Relaxed structures: Fm-3m NaBr(110) on Fd-3m Mg2GeO4(110)

2 cells of NaBr(110) on 1 of Mg2GeO4(110), with [001] along [1-10]; the film is strained by −1.3% and −1.3% in the plane and +1.1% along its normal. The learned potential PET-MAD placed the film on the substrate, for up to three pairs of terminations. DFT then relaxed up to 6 Å on each side of the interface, with the rest of the substrate held and the rest of the film rigid, and the same atoms of each slab alone.

The interface (18 Br, 14 Ge, 28 Mg, 18 Na and 56 O atoms), relaxed in r2SCAN+rVV10:
134
Lattice="5.813 0 0 0 8.2208 0 0 0 53.76" pbc="T T F"
O 5.525 0.49 6.98
Mg 3.732 8.115 7.052
O 2.497 1.212 7.313
Ge 0.138 8.104 8.514
O 4.234 3.234 8.649
O 1.515 7.002 8.579
O 4.389 6.987 8.563
Ge 2.799 2.208 8.653
O 1.434 3.309 8.705
Mg 1.44 5.15 9.048
Mg 4.329 5.1 8.991
Mg 5.754 2.958 9.937
O 0.042 0.932 9.988
Mg 2.935 7.283 10.027
O 2.915 1.078 10.107
O 5.776 5.124 10.25
O 2.908 5.2 10.279
Mg 1.46 1.031 11.546
Mg 4.362 1.029 11.552
O 1.438 3.066 11.58
O 4.372 3.061 11.573
Ge 2.903 4.057 11.64
Ge 5.807 6.214 11.643
O 1.457 7.21 11.573
O 4.354 7.224 11.576
O 0 1.03 13.038
O 2.907 1.026 13.038
Mg 0 3.083 13.041
O 0 5.136 13.043
O 2.907 5.14 13.043
Mg 2.907 7.193 13.041
Ge 0 0 14.494
Ge 2.907 2.055 14.494
O 1.45 3.085 14.494
O 4.362 3.085 14.494
Mg 1.453 5.138 14.494
Mg 4.36 5.138 14.494
O 1.456 7.191 14.494
O 4.357 7.191 14.494
Mg 0 3.083 15.947
O 0 5.136 15.944
O 2.907 5.14 15.944
Mg 2.907 7.193 15.947
O 0 1.03 15.95
O 2.907 1.026 15.95
Mg 1.453 1.028 17.4
Mg 4.36 1.028 17.4
O 1.45 3.081 17.4
O 4.362 3.081 17.4
Ge 2.907 4.11 17.4
Ge 0 6.166 17.4
O 1.456 7.195 17.4
O 4.357 7.195 17.4
O 0 1.03 18.851
O 2.907 1.026 18.851
Mg 0 3.083 18.854
O 0 5.136 18.857
O 2.907 5.14 18.857
Mg 2.907 7.193 18.854
Ge 0 0 20.307
Ge 2.907 2.055 20.307
O 1.45 3.085 20.307
O 4.362 3.085 20.307
Mg 1.453 5.138 20.307
Mg 4.36 5.138 20.307
O 1.456 7.191 20.307
O 4.357 7.191 20.307
O 0 1.03 21.763
O 2.907 1.026 21.763
Mg 0 3.083 21.76
O 0 5.136 21.758
O 2.907 5.14 21.758
Mg 2.907 7.193 21.76
Mg 1.446 1.026 23.236
Mg 4.357 1.027 23.233
O 1.445 3.075 23.22
O 4.372 3.074 23.216
Ge 2.91 4.076 23.174
Ge 0.006 6.182 23.196
O 1.455 7.204 23.217
O 4.363 7.197 23.22
O 0.017 5.129 24.639
O 2.905 5.158 24.582
O 2.896 1.061 24.667
Mg 2.906 7.245 24.722
O 5.791 0.991 24.753
Mg 0.014 3.032 24.762
Mg 4.325 5.155 25.926
Mg 1.512 5.09 25.951
Ge 2.938 2.168 26.102
O 1.466 3.144 26.147
O 4.363 3.236 26.092
O 1.438 7.064 26.11
O 4.348 7.081 26.138
Ge 5.761 8.107 26.168
O 3.26 1.249 27.512
O 0.318 0.443 27.779
Mg 2.21 7.914 27.799
Na 5.235 2.456 28.076
Br 2.879 5.206 28.313
Na 5.311 8.003 29.847
Br 2.438 8.149 30.351
Br 5.341 2.069 31.82
Br 5.359 6.037 31.995
Na 2.434 2.013 32.156
Na 2.455 6.06 32.159
Na 5.354 8.166 34.023
Br 2.444 4.03 34.143
Na 5.35 4.024 34.082
Br 2.447 8.162 34.191
Na 2.446 1.985 36.236
Br 5.352 1.985 36.236
Na 2.446 6.096 36.236
Br 5.352 6.096 36.236
Br 2.446 4.04 38.341
Na 5.352 4.04 38.341
Br 2.446 8.151 38.341
Na 5.352 8.151 38.341
Na 2.446 1.985 40.446
Br 5.352 1.985 40.446
Na 2.446 6.096 40.446
Br 5.352 6.096 40.446
Na 5.349 4.041 42.516
Na 5.349 8.152 42.516
Br 2.445 4.04 42.569
Br 2.445 8.15 42.569
Br 5.354 1.986 44.614
Br 5.354 6.096 44.614
Na 2.45 1.989 44.746
Na 2.45 6.1 44.746
Na 5.353 4.041 46.575
Na 5.353 8.152 46.575
Br 2.448 4.04 46.813
Br 2.448 8.15 46.813

The strained slab of Fm-3m NaBr(110) alone (18 Br and 18 Na atoms), relaxed in r2SCAN+rVV10:
36
Lattice="5.813 0 0 0 8.2208 0 0 0 30.24" pbc="T T F"
Br 2.437 4.032 6.649
Br 2.458 8.139 6.652
Na 5.338 4.044 6.88
Na 5.364 8.152 6.881
Na 2.448 1.978 8.7
Na 2.448 6.087 8.709
Br 5.353 1.987 8.844
Br 5.353 6.097 8.847
Br 2.45 4.038 10.893
Na 5.356 4.041 10.944
Br 2.444 8.149 10.894
Na 5.349 8.153 10.943
Na 2.448 1.985 13.014
Br 5.355 1.985 13.014
Na 2.448 6.095 13.014
Br 5.355 6.095 13.014
Br 2.448 4.04 15.119
Na 5.355 4.04 15.119
Br 2.448 8.15 15.119
Na 5.355 8.15 15.119
Na 2.448 1.985 17.223
Br 5.355 1.985 17.223
Na 2.448 6.095 17.223
Br 5.355 6.095 17.223
Br 2.447 4.039 19.347
Na 5.352 4.041 19.294
Br 2.447 8.15 19.347
Na 5.352 8.151 19.294
Br 5.356 1.985 21.391
Br 5.356 6.096 21.391
Na 2.452 1.989 21.524
Na 2.452 6.099 21.524
Na 5.355 4.041 23.352
Na 5.355 8.151 23.352
Br 2.45 4.039 23.591
Br 2.45 8.15 23.591

The interface (18 Br, 14 Ge, 28 Mg, 18 Na and 56 O atoms), relaxed in r2SCAN+rVV10:
134
Lattice="5.813 0 0 0 8.2208 0 0 0 51.84" pbc="T T F"
O 2.907 1.043 6.572
Mg 2.905 7.395 6.599
O 2.904 5.51 6.66
Ge 2.905 2.056 7.954
Mg 1.589 5.014 7.974
Mg 4.221 5.012 7.973
O 1.411 7.191 7.975
O 4.403 7.188 7.974
O 1.477 3.071 8.057
O 4.332 3.071 8.059
Ge 0 8.011 8.444
Mg 5.812 3.098 9.351
O 5.811 5.191 9.379
O 2.906 0.982 9.487
O 2.906 5.163 9.532
Mg 2.905 7.173 9.483
O -0.001 1.071 9.562
O 1.438 3.105 10.947
O 4.374 3.105 10.947
Ge 2.906 4.101 10.938
Ge 5.811 6.112 10.921
O 1.418 7.195 10.896
O 4.393 7.195 10.896
Mg 1.488 1.073 10.953
Mg 4.324 1.074 10.953
O 0 1.03 12.389
O 2.907 1.026 12.389
Mg 0 3.083 12.392
O 0 5.136 12.395
O 2.907 5.14 12.395
Mg 2.907 7.193 12.392
Ge 0 0 13.845
Ge 2.907 2.055 13.845
O 1.45 3.085 13.845
O 4.362 3.085 13.845
Mg 1.453 5.138 13.845
Mg 4.36 5.138 13.845
O 1.456 7.191 13.845
O 4.357 7.191 13.845
O 0 1.03 15.301
O 2.907 1.026 15.301
Mg 0 3.083 15.298
O 0 5.136 15.296
O 2.907 5.14 15.296
Mg 2.907 7.193 15.298
Mg 1.453 1.028 16.752
Mg 4.36 1.028 16.752
O 1.45 3.081 16.752
O 4.362 3.081 16.752
Ge 2.907 4.11 16.752
Ge 0 6.166 16.752
O 1.456 7.195 16.752
O 4.357 7.195 16.752
O 0 1.03 18.202
O 2.907 1.026 18.202
Mg 0 3.083 18.205
O 0 5.136 18.207
O 2.907 5.14 18.207
Mg 2.907 7.193 18.205
Ge 0 0 19.658
Ge 2.907 2.055 19.658
O 1.45 3.085 19.658
O 4.362 3.085 19.658
Mg 1.453 5.138 19.658
Mg 4.36 5.138 19.658
O 1.456 7.191 19.658
O 4.357 7.191 19.658
O 0 1.03 21.114
O 2.907 1.026 21.114
Mg 0 3.083 21.111
O 0 5.136 21.108
O 2.907 5.14 21.108
Mg 2.907 7.193 21.111
Ge 2.905 4.094 22.548
Mg 1.457 1.043 22.555
Mg 4.355 1.041 22.56
O 1.44 3.088 22.568
O 4.371 3.087 22.574
Ge 0.004 6.141 22.582
O 1.437 7.196 22.563
O 4.38 7.194 22.564
O 2.902 1.006 23.965
O 2.908 5.151 23.961
Mg 2.91 7.177 23.984
O 0.002 1.05 24.062
Mg 5.806 3.099 24.136
O 0.011 5.169 24.09
Ge 2.881 2.089 25.403
O 1.463 7.175 25.449
O 4.398 7.183 25.449
Ge 0.024 8.134 25.385
O 1.462 3.105 25.465
O 4.32 3.128 25.482
Mg 1.578 5.071 25.511
Mg 4.269 5.108 25.46
O 3.017 1.122 26.832
O 2.948 5.483 26.848
Mg 2.937 7.429 26.847
Na 4.324 2.662 27.734
Br 0.175 0.476 27.813
Br 0.025 4.864 28.522
Na 2.814 4.97 28.895
Na 0.092 7.041 30.433
Br 3.016 7.174 30.521
Br 3.178 2.832 30.593
Na 0.294 2.95 30.665
Br 0.192 0.862 32.623
Na 3.128 5.033 32.621
Na 3.098 0.864 32.684
Br 0.217 5.028 32.652
Na 0.205 2.946 34.758
Br 3.112 2.946 34.758
Na 0.205 7.057 34.758
Br 3.112 7.057 34.758
Br 0.205 0.891 36.863
Na 3.112 0.891 36.863
Br 0.205 5.002 36.863
Na 3.112 5.002 36.863
Na 0.205 2.946 38.967
Br 3.112 2.946 38.967
Na 0.205 7.057 38.967
Br 3.112 7.057 38.967
Na 3.109 0.892 41.038
Na 3.109 5.003 41.038
Br 0.205 0.89 41.09
Br 0.205 5.001 41.09
Br 3.114 2.947 43.135
Br 3.114 7.057 43.135
Na 0.209 2.95 43.268
Na 0.209 7.061 43.268
Na 3.112 0.892 45.096
Na 3.112 5.003 45.096
Br 0.208 0.89 45.335
Br 0.208 5.001 45.335
